MoAu3Te4 (P-43m)

This crystal was derived from MoCu3Te4 (P-43m; itself a constructed crystal) by replacing Cu by Au.

We optimised the atoms and lattice with plane-wave PBEsol in VASP, keeping the symmetry. We then ran the hybrid HSE06 (VASP) on the result. For comparison we relaxed it with the machine-learned potential MACE-MPA-0 and mBEEF (VASP).

Computing times, on virtual CPUs of a shared Intel Xeon server
Method | k-points | One run
PBEsol (VASP) | 7×7×7 | not given
mBEEF (VASP) | 7×7×7 | not given
HSE06 (VASP) | 6×6×6 | not given
MACE-MPA-0 | n/a | under 1 s on 1 CPU
PBEsol+DMFT (w2dynamics) | 6×6×6 | 6.2 min on 8 CPUs
One run is the wall time to compute the 8-atom cell from scratch, at fixed geometry with those k-points, plus any analysis of its bands, orbitals and charges, which differs between methods. HSE06 (VASP) takes its exact exchange from every second k-point along each axis. DMFT's k-points and times are for primitive cells, which can have fewer atoms, and one run covers its bands and all the iterations of its loop.

HSE06 tends to make a metal's bands too wide and its moments too large, so a GGA is often nearer to measurement. mBEEF is a meta-GGA that was fitted to molecules, solids and adsorption together. The density of states is a broadened average over interpolated bands, and can be 20% or more from the value at the Fermi level itself. The spins were started parallel, and another order may lie lower.

Cubic, P-43m (No. 215), with a = 6.082 Å
Au 3c (0, 1/2, 1/2)
Mo 1b (1/2, 1/2, 1/2)
Te 4e (0.241, 0.241, 0.241)

Property | PBEsol | HSE06 | MACE-MPA-0 | mBEEF
Formation energy (eV/atom) | 0.025 | n/a | −0.074 | −0.188
Spin moment per atom (μB) | 0.11 | 0.12 | n/a | 0.13
Volume per atom (Å³) | 28.13 | n/a | 30.92 | 30.67
Bulk modulus (GPa) | n/a | n/a | 21 | n/a
Density of states at E_F (states/eV per atom) | 0.77 | 0.25 | n/a | 0.31

It has no band gap in PBEsol, and the states at the Fermi level are mainly Mo d. It has none in HSE06 either. Local-orbital BLYP in the program SIESTA disagrees on the density of states at E_F, giving 1.02 states/eV per atom. Dynamical mean-field theory (PBEsol+DMFT in w2dynamics; U = 3.2 eV and J = 0.53 eV on Mo d; a static U of 2 eV on Te p) describes the paramagnet at 600 K. Such results depend on U and J, and some true Mott insulators stay metals. The paramagnet is a Fermi liquid. It has a mass enhancement of 1.2 and no large unscreened d moment.

At 0 K, MACE-MPA-0 finds no imaginary vibration in a supercell of 64 atoms. In PBEsol it is unstable against its elements.